Relaxed structures: Sn(100) on Ga-ended Ti2GaC(0001) (211 MAX structure)

The metal film is strained to fit the substrate, and the learned potential PET-MAD placed it. DFT then relaxed the substrate's upper half and the film's two nearest planes, with the rest of the film rigid.

The substrate's slab alone (24 C, 24 Ga and 48 Ti atoms), relaxed in r2SCAN+rVV10:
96
Lattice="-6.1224 0 0 0 -15.9064 0 0 0 33.3832" pbc="T T F"
Ti -4.593 -15.024 5.5
Ti -1.531 -15.024 5.5
Ti -3.062 -12.372 5.5
Ti -0.001 -12.372 5.5
Ti -4.593 -9.721 5.5
Ti -1.531 -9.721 5.5
Ti -3.062 -7.07 5.5
Ti -0.001 -7.07 5.5
Ti -4.593 -4.419 5.5
Ti -1.531 -4.419 5.5
Ti -3.062 -1.768 5.5
Ti -0.001 -1.768 5.5
C -4.593 -13.256 6.615
C -1.532 -13.256 6.615
C -3.062 -10.605 6.615
C -0.001 -10.605 6.615
C -4.593 -7.954 6.615
C -1.532 -7.954 6.615
C -3.062 -5.303 6.615
C -0.001 -5.303 6.615
C -4.593 -2.652 6.615
C -1.532 -2.652 6.615
C -3.062 -0.001 6.615
C -0.001 -0.001 6.615
Ti -3.062 -14.139 7.781
Ti -0.001 -14.139 7.781
Ti -4.593 -11.488 7.781
Ti -1.532 -11.488 7.781
Ti -3.062 -8.837 7.781
Ti -0.001 -8.837 7.781
Ti -4.593 -6.186 7.781
Ti -1.532 -6.186 7.781
Ti -3.062 -3.535 7.781
Ti -0.001 -3.535 7.781
Ti -4.593 -0.884 7.781
Ti -1.532 -0.884 7.781
Ga -4.592 -15.023 9.957
Ga -1.531 -15.023 9.957
Ga -3.061 -12.372 9.957
Ga 0 -12.372 9.957
Ga -4.592 -9.72 9.957
Ga -1.531 -9.72 9.957
Ga -3.061 -7.069 9.957
Ga 0 -7.069 9.957
Ga -4.592 -4.418 9.957
Ga -1.531 -4.418 9.957
Ga -3.061 -1.767 9.957
Ga 0 -1.767 9.957
Ti -3.062 -14.138 12.15
Ti -3.062 -3.535 12.15
Ti -4.593 -0.884 12.149
Ti -1.53 -0.884 12.15
Ti -0.001 -14.139 12.15
Ti -4.593 -11.489 12.15
Ti -1.532 -11.489 12.15
Ti -3.062 -8.837 12.151
Ti -0.001 -8.836 12.15
Ti -4.593 -6.186 12.15
Ti -1.532 -6.186 12.151
Ti -0.002 -3.534 12.151
C -3.062 -15.904 13.278
C -4.592 -13.255 13.282
C -1.532 -13.255 13.283
C -3.063 -10.604 13.28
C -0.001 -10.604 13.28
C -4.594 -7.953 13.282
C -1.53 -7.953 13.283
C -3.063 -5.303 13.281
C -0.003 -5.299 13.281
C -4.593 -2.65 13.28
C -1.531 -2.65 13.282
C -0.001 -0.001 13.282
Ti -4.593 -15.021 14.442
Ti -1.531 -15.022 14.446
Ti -3.062 -12.369 14.448
Ti -0.001 -12.37 14.445
Ti -4.597 -9.72 14.445
Ti -1.529 -9.721 14.444
Ti -3.062 -7.073 14.447
Ti 0 -7.062 14.448
Ti -4.592 -4.417 14.443
Ti -1.537 -4.416 14.448
Ti -3.062 -1.762 14.439
Ti -6.121 -1.768 14.451
Ga -6.12 -14.143 16.585
Ga -3.064 -14.142 16.582
Ga -4.604 -11.485 16.59
Ga -1.525 -11.489 16.589
Ga -3.065 -8.905 16.585
Ga -0.009 -8.799 16.581
Ga -4.547 -6.185 16.584
Ga -1.548 -6.185 16.584
Ga -0.003 -3.575 16.584
Ga -3.081 -3.496 16.584
Ga -4.573 -0.873 16.584
Ga -1.525 -0.887 16.584

The strained film alone (40 Sn atoms), relaxed in r2SCAN+rVV10:
40
Lattice="-6.1224 0 0 0 -15.9064 0 0 0 33.3832" pbc="T T F"
Sn -3.048 -14.445 19.186
Sn -6.109 -14.261 19.187
Sn -3.048 -11.281 19.171
Sn -6.109 -11.097 19.153
Sn -3.046 -8.04 19.159
Sn -6.107 -7.924 19.165
Sn -3.047 -4.894 19.18
Sn -6.107 -4.757 19.156
Sn -3.048 -1.701 19.182
Sn -6.109 -1.561 19.208
Sn -6.109 -15.816 21.832
Sn -3.046 -12.885 21.838
Sn -6.108 -12.625 21.827
Sn -3.047 -9.702 21.836
Sn -6.108 -9.448 21.832
Sn -3.047 -6.526 21.841
Sn -6.108 -6.26 21.834
Sn -3.046 -3.343 21.835
Sn -6.107 -3.089 21.838
Sn -3.048 -0.16 21.842
Sn -6.108 -14.765 24.756
Sn -3.046 -13.969 24.756
Sn -6.108 -11.584 24.756
Sn -3.046 -10.788 24.756
Sn -6.108 -8.402 24.756
Sn -3.046 -7.607 24.756
Sn -6.108 -5.221 24.756
Sn -3.046 -4.426 24.756
Sn -6.108 -2.04 24.756
Sn -3.046 -1.244 24.756
Sn -6.108 -15.56 27.69
Sn -3.047 -13.174 27.69
Sn -6.108 -12.379 27.69
Sn -3.047 -9.993 27.69
Sn -6.108 -9.198 27.69
Sn -3.047 -6.812 27.69
Sn -6.108 -6.016 27.69
Sn -3.047 -3.63 27.69
Sn -6.108 -2.835 27.69
Sn -3.047 -0.449 27.69

The substrate's slab alone (24 C, 24 Ga and 48 Ti atoms), relaxed in r2SCAN+rVV10:
96
Lattice="-6.1224 0 0 0 -15.9064 0 0 0 33.3832" pbc="T T F"
Ti -4.593 -15.024 5.5
Ti -1.531 -15.024 5.5
Ti -3.062 -12.372 5.5
Ti -0.001 -12.372 5.5
Ti -4.593 -9.721 5.5
Ti -1.531 -9.721 5.5
Ti -3.062 -7.07 5.5
Ti -0.001 -7.07 5.5
Ti -4.593 -4.419 5.5
Ti -1.531 -4.419 5.5
Ti -3.062 -1.768 5.5
Ti -0.001 -1.768 5.5
C -4.593 -13.256 6.615
C -1.532 -13.256 6.615
C -3.062 -10.605 6.615
C -0.001 -10.605 6.615
C -4.593 -7.954 6.615
C -1.532 -7.954 6.615
C -3.062 -5.303 6.615
C -0.001 -5.303 6.615
C -4.593 -2.652 6.615
C -1.532 -2.652 6.615
C -3.062 -0.001 6.615
C -0.001 -0.001 6.615
Ti -3.062 -14.139 7.781
Ti -0.001 -14.139 7.781
Ti -4.593 -11.488 7.781
Ti -1.532 -11.488 7.781
Ti -3.062 -8.837 7.781
Ti -0.001 -8.837 7.781
Ti -4.593 -6.186 7.781
Ti -1.532 -6.186 7.781
Ti -3.062 -3.535 7.781
Ti -0.001 -3.535 7.781
Ti -4.593 -0.884 7.781
Ti -1.532 -0.884 7.781
Ga -4.592 -15.023 9.957
Ga -1.531 -15.023 9.957
Ga -3.061 -12.372 9.957
Ga 0 -12.372 9.957
Ga -4.592 -9.72 9.957
Ga -1.531 -9.72 9.957
Ga -3.061 -7.069 9.957
Ga 0 -7.069 9.957
Ga -4.592 -4.418 9.957
Ga -1.531 -4.418 9.957
Ga -3.061 -1.767 9.957
Ga 0 -1.767 9.957
Ti -3.061 -14.139 12.141
Ti 0 -14.139 12.141
Ti -4.592 -11.488 12.141
Ti -1.531 -11.488 12.141
Ti -3.061 -8.837 12.141
Ti 0 -8.837 12.141
Ti -4.592 -6.186 12.141
Ti -1.531 -6.186 12.141
Ti -3.061 -3.535 12.141
Ti 0 -3.535 12.141
Ti -4.592 -0.884 12.141
Ti -1.531 -0.884 12.141
C -4.592 -13.255 13.272
C -1.53 -13.255 13.272
C -3.061 -10.604 13.272
C 0 -10.604 13.272
C -4.592 -7.953 13.272
C -1.53 -7.953 13.272
C -3.061 -5.302 13.272
C 0 -5.302 13.272
C -4.592 -2.651 13.272
C -1.53 -2.651 13.272
C -3.061 0 13.272
C 0 0 13.272
Ti -4.591 -15.023 14.435
Ti -1.53 -15.023 14.435
Ti -3.061 -12.372 14.435
Ti 0 -12.372 14.435
Ti -4.591 -9.721 14.435
Ti -1.53 -9.721 14.435
Ti -3.061 -7.07 14.435
Ti 0 -7.07 14.435
Ti -4.591 -4.419 14.435
Ti -1.53 -4.419 14.435
Ti -3.061 -1.768 14.435
Ti 0 -1.768 14.435
Ga -3.062 -14.139 16.572
Ga -0.001 -14.139 16.572
Ga -4.593 -11.488 16.572
Ga -1.532 -11.488 16.572
Ga -3.062 -8.837 16.572
Ga -0.001 -8.837 16.572
Ga -4.593 -6.186 16.572
Ga -1.532 -6.186 16.572
Ga -3.062 -3.535 16.572
Ga -0.001 -3.535 16.572
Ga -4.593 -0.884 16.572
Ga -1.532 -0.884 16.572

The strained film alone (40 Sn atoms), relaxed in r2SCAN+rVV10:
40
Lattice="-6.1224 0 0 0 -15.9064 0 0 0 33.3832" pbc="T T F"
Sn -3.047 -14.499 19.18
Sn -6.108 -14.305 19.178
Sn -3.047 -11.318 19.18
Sn -6.108 -11.124 19.178
Sn -3.047 -8.137 19.18
Sn -6.108 -7.943 19.178
Sn -3.047 -4.956 19.18
Sn -6.108 -4.762 19.178
Sn -3.047 -1.774 19.18
Sn -6.108 -1.58 19.178
Sn -6.104 -15.902 21.821
Sn -3.043 -12.919 21.822
Sn -6.104 -12.721 21.821
Sn -3.043 -9.738 21.822
Sn -6.104 -9.54 21.821
Sn -3.043 -6.556 21.822
Sn -6.104 -6.359 21.821
Sn -3.043 -3.375 21.822
Sn -6.104 -3.177 21.821
Sn -3.043 -0.194 21.822
Sn -6.105 -14.806 24.736
Sn -3.044 -14.011 24.736
Sn -6.105 -11.625 24.736
Sn -3.044 -10.83 24.736
Sn -6.105 -8.444 24.736
Sn -3.044 -7.648 24.736
Sn -6.105 -5.262 24.736
Sn -3.044 -4.467 24.736
Sn -6.105 -2.081 24.736
Sn -3.044 -1.286 24.736
Sn -6.105 -15.601 27.67
Sn -3.044 -13.216 27.67
Sn -6.105 -12.42 27.67
Sn -3.044 -10.034 27.67
Sn -6.105 -9.239 27.67
Sn -3.044 -6.853 27.67
Sn -6.105 -6.058 27.67
Sn -3.044 -3.672 27.67
Sn -6.105 -2.876 27.67
Sn -3.044 -0.491 27.67
